Relaxed structures from a DFT study of the reaction Si-H* + MoO2Cl2 → Si-Cl* + MoHO2Cl (ligand's swap with surface hydrogen) on Si(100)-(2×1), with one H on each dimer atom

They can include metastable forms and reference structures, such as a clean host or a free molecule. Learned potentials proposed many of the starting structures, and made any amorphous part.

A slab (2 Cl, 24 H, 1 Mo, 2 O and 56 Si atoms), relaxed in r2SCAN+rVV10 with the first 32 atoms held:
85
Lattice="10.8715 0 0 0 10.8715 0 0 0 27.5" pbc="T T F"
H 0.806 0.806 6.005
H 6.239 0.804 6
H 1.912 1.912 6.005
H 7.35 1.914 6
H 3.524 3.524 6.005
H 8.957 3.522 6
H 4.63 4.63 6.005
H 10.068 4.632 6
H 0.804 6.239 6
H 6.242 6.242 6.005
H 7.348 7.348 6.005
H 1.914 7.35 6
H 3.522 8.957 6
H 8.959 8.959 6.005
H 4.632 10.068 6
H 10.066 10.066 6.005
Si 0 0 6.928
Si 5.436 0 6.928
Si 2.718 2.718 6.928
Si 8.154 2.718 6.928
Si 0 5.436 6.928
Si 5.436 5.436 6.928
Si 2.718 8.154 6.928
Si 8.154 8.154 6.928
Si 4.077 1.359 8.287
Si 9.513 1.359 8.287
Si 1.359 4.077 8.287
Si 6.795 4.077 8.287
Si 4.077 6.795 8.287
Si 9.513 6.795 8.287
Si 1.359 9.513 8.287
Si 6.795 9.513 8.287
Si 8.129 0.023 9.644
Si 5.459 2.693 9.644
Si 10.848 2.741 9.643
Si 8.176 5.413 9.643
Si 2.695 5.458 9.643
Si 0.022 8.131 9.643
Si 5.413 8.178 9.643
Si 2.743 10.849 9.643
Si 1.361 1.36 10.916
Si 4.076 4.074 10.918
Si 6.796 6.797 10.916
Si 9.51 9.512 10.919
Si 6.792 1.356 11.087
Si 9.509 4.073 11.082
Si 1.358 6.794 11.081
Si 4.083 9.519 11.084
Si 0.001 0.001 12.228
Si 2.72 2.714 12.237
Si 5.438 5.434 12.227
Si 8.15 8.156 12.238
Si 5.437 0.002 12.499
Si 8.15 2.715 12.487
Si 10.868 5.432 12.478
Si 2.722 8.158 12.474
Si 9.592 1.283 13.724
Si 4.001 1.437 13.742
Si 1.429 3.999 13.719
Si 6.716 4.154 13.726
Si 4.154 6.723 13.71
Si 9.436 6.863 13.719
Si 6.871 9.436 13.743
Si 1.289 9.59 13.714
Si 2.204 0.506 14.946
Si 0.505 2.212 14.946
Si 4.91 3.251 14.938
Si 3.21 4.948 14.928
Si 7.648 5.939 14.945
Si 5.941 7.637 14.944
Si 10.383 8.645 14.93
Si 8.689 10.347 14.932
H 2.56 0.118 16.343
O 5.541 0.09 16.286
H 0.127 2.589 16.341
H 2.835 5.331 16.322
H 8.025 5.559 16.339
H 5.546 7.986 16.34
H 10.76 8.274 16.327
H 8.371 10.71 16.344
H 5.268 2.933 16.352
Mo 5.922 0.396 17.898
O 7.063 1.622 17.931
Cl 6.754 9.41 18.855
Cl 4.071 1.063 18.983

A slab (2 Cl, 24 H, 1 Mo, 2 O and 56 Si atoms), relaxed in r2SCAN+rVV10 with the first 32 atoms held:
85
Lattice="10.8715 0 0 0 10.8715 0 0 0 27.5" pbc="T T F"
H 0.806 0.806 6.005
H 6.239 0.804 6
H 1.912 1.912 6.005
H 7.35 1.914 6
H 3.524 3.524 6.005
H 8.957 3.522 6
H 4.63 4.63 6.005
H 10.068 4.632 6
H 0.804 6.239 6
H 6.242 6.242 6.005
H 7.348 7.348 6.005
H 1.914 7.35 6
H 3.522 8.957 6
H 8.959 8.959 6.005
H 4.632 10.068 6
H 10.066 10.066 6.005
Si 0 0 6.928
Si 5.436 0 6.928
Si 2.718 2.718 6.928
Si 8.154 2.718 6.928
Si 0 5.436 6.928
Si 5.436 5.436 6.928
Si 2.718 8.154 6.928
Si 8.154 8.154 6.928
Si 4.077 1.359 8.287
Si 9.513 1.359 8.287
Si 1.359 4.077 8.287
Si 6.795 4.077 8.287
Si 4.077 6.795 8.287
Si 9.513 6.795 8.287
Si 1.359 9.513 8.287
Si 6.795 9.513 8.287
Si 8.133 0.024 9.644
Si 5.46 2.695 9.644
Si 10.848 2.739 9.642
Si 8.177 5.411 9.643
Si 2.695 5.461 9.642
Si 0.023 8.132 9.645
Si 5.41 8.177 9.641
Si 2.74 10.848 9.644
Si 1.357 1.357 10.919
Si 4.078 4.08 10.915
Si 6.79 6.793 10.912
Si 9.516 9.516 10.921
Si 6.798 1.359 11.085
Si 9.512 4.072 11.082
Si 1.36 6.797 11.085
Si 4.076 9.512 11.084
Si 0.003 0.001 12.246
Si 2.717 2.723 12.226
Si 5.435 5.436 12.235
Si 8.145 8.155 12.222
Si 5.436 0 12.48
Si 8.158 2.715 12.492
Si 0.003 5.429 12.477
Si 2.72 8.153 12.49
Si 9.594 1.283 13.743
Si 4.001 1.439 13.71
Si 1.435 3.997 13.724
Si 6.719 4.153 13.727
Si 4.154 6.717 13.732
Si 9.425 6.859 13.7
Si 6.868 9.435 13.721
Si 1.296 9.593 13.74
Si 4.928 3.221 14.94
Si 3.224 4.924 14.944
Si 7.647 5.945 14.945
Si 5.944 7.648 14.948
Si 10.345 8.657 14.898
Si 8.65 10.362 14.95
Si 2.225 0.521 14.95
Si 0.514 2.215 14.961
H 2.665 0.163 16.328
H 0.144 2.614 16.349
H 5.302 2.836 16.333
H 2.848 5.292 16.341
H 8.039 5.571 16.336
H 5.572 8.029 16.344
H 10.701 8.199 16.28
H 8.268 10.709 16.349
O 0.146 10.653 17.469
Cl 2.297 8.215 17.745
Mo 0.482 9.347 18.475
Cl 9.49 8.137 18.873
O 0.921 10.009 19.948

A slab (2 Cl, 24 H, 1 Mo, 2 O and 56 Si atoms), relaxed in r2SCAN+rVV10 with the first 32 atoms held:
85
Lattice="10.8715 0 0 0 10.8715 0 0 0 27.5" pbc="T T F"
H 0.806 0.806 6.006
H 6.239 0.804 6
H 1.912 1.912 6.006
H 7.35 1.914 6
H 3.524 3.524 6.006
H 8.957 3.522 6
H 4.63 4.63 6.006
H 10.068 4.632 6
H 0.804 6.239 6
H 6.242 6.242 6.006
H 7.348 7.348 6.006
H 1.914 7.35 6
H 3.522 8.957 6
H 8.959 8.959 6.006
H 4.632 10.068 6
H 10.066 10.066 6.006
Si 0 0 6.928
Si 5.436 0 6.928
Si 2.718 2.718 6.928
Si 8.154 2.718 6.928
Si 0 5.436 6.928
Si 5.436 5.436 6.928
Si 2.718 8.154 6.928
Si 8.154 8.154 6.928
Si 4.077 1.359 8.287
Si 9.513 1.359 8.287
Si 1.359 4.077 8.287
Si 6.795 4.077 8.287
Si 4.077 6.795 8.287
Si 9.513 6.795 8.287
Si 1.359 9.513 8.287
Si 6.795 9.513 8.287
Si 8.13 0.023 9.643
Si 5.458 2.694 9.642
Si 10.849 2.74 9.644
Si 8.176 5.413 9.644
Si 2.696 5.46 9.643
Si 0.025 8.132 9.642
Si 5.413 8.177 9.646
Si 2.741 10.848 9.645
Si 1.36 1.359 10.92
Si 4.077 4.077 10.916
Si 6.795 6.795 10.921
Si 9.515 9.513 10.915
Si 6.787 1.352 11.082
Si 9.512 4.077 11.083
Si 1.365 6.802 11.082
Si 4.078 9.514 11.088
Si 2.721 2.718 12.234
Si 5.434 5.433 12.235
Si 8.156 8.157 12.232
Si 0 10.87 12.234
Si 8.146 2.711 12.474
Si 0.006 5.442 12.474
Si 2.72 8.159 12.494
Si 5.431 10.87 12.496
Si 9.577 1.281 13.714
Si 3.998 1.439 13.737
Si 1.437 4.012 13.715
Si 6.714 4.138 13.72
Si 4.15 6.713 13.733
Si 9.448 6.873 13.715
Si 6.877 9.438 13.731
Si 1.281 9.593 13.737
Si 2.176 0.546 14.93
Si 0.478 2.238 14.923
Si 7.674 5.914 14.925
Si 5.981 7.611 14.909
Si 4.928 3.222 14.957
Si 3.224 4.924 14.953
Si 10.363 8.66 14.951
Si 8.664 10.366 14.951
O 5.262 10.641 16.215
H 0.106 2.61 16.32
H 2.838 5.298 16.345
H 8.039 5.554 16.327
H 5.65 7.927 16.334
H 10.735 8.275 16.345
H 8.296 10.752 16.344
H 2.497 0.226 16.351
H 5.306 2.85 16.352
Cl 3.148 8.497 17.611
Mo 4.825 10.013 17.717
O 4.274 0.438 18.621
Cl 6.654 9.238 18.775

A molecule (1 Cl, 1 H, 1 Mo and 2 O atoms), relaxed in r2SCAN+rVV10:
5
pbc="F F F"
H 0.158 -1.321 -1.067
Mo -0.021 0.043 -0.045
O -1.624 0.497 -0.221
O 0.939 1.225 -0.743
Cl 0.549 -0.444 2.076
